Relaxed point defects in FeAl2 (I4/mmm)

Each is one defect in a periodic cell, named by the atoms that it adds and removes. Nearby atoms may have rearranged, and its site needn't be the most stable one. Unless it was free, the lattice is the bulk crystal's, which may come from another functional.

One interstitial H atom (Al24Fe12H, net moment 1 μB), relaxed in r2SCAN with the lattice free:
37
Lattice="-0.0009 -0.0002 8.4187 -6.0146 6.0318 16.8378 -13.5363 4.5179 12.6293" pbc="T T T"
Al -4.476 1.545 7.11
Al -4.507 1.517 9.698
Al -9.005 3.048 11.295
Al -6.037 3.02 11.32
Fe -4.501 1.529 12.602
H -11.997 4.54 13.174
Al -9.008 3.048 13.901
Al -6.008 3.048 13.912
Al -13.521 4.541 15.501
Al -10.519 4.548 15.503
Al -7.499 4.561 15.529
Fe -9.012 3.044 16.823
Fe -6.004 3.017 16.809
Al -13.51 4.539 18.107
Al -10.531 4.551 18.108
Al -7.498 4.559 18.099
Al -4.508 4.406 18.153
Al -15.018 6.037 19.733
Al -12.031 6.068 19.732
Al -9.004 6.055 19.716
Fe -13.511 4.541 21.036
Fe -10.484 4.546 21.028
Fe -7.501 4.556 21.022
Al -15.017 6.037 22.303
Al -9.005 6.057 22.329
Al -12.036 6.188 22.362
Al -16.497 7.534 23.945
Al -13.558 7.582 23.949
Fe -15.027 6.046 25.242
Fe -12.033 6.052 25.205
Fe -9.037 6.056 25.232
Al -16.525 7.562 26.533
Al -13.527 7.553 26.531
Al -18.037 9.047 28.149
Fe -16.523 7.559 29.44
Fe -13.531 7.583 29.44
Fe -18.032 9.056 33.626
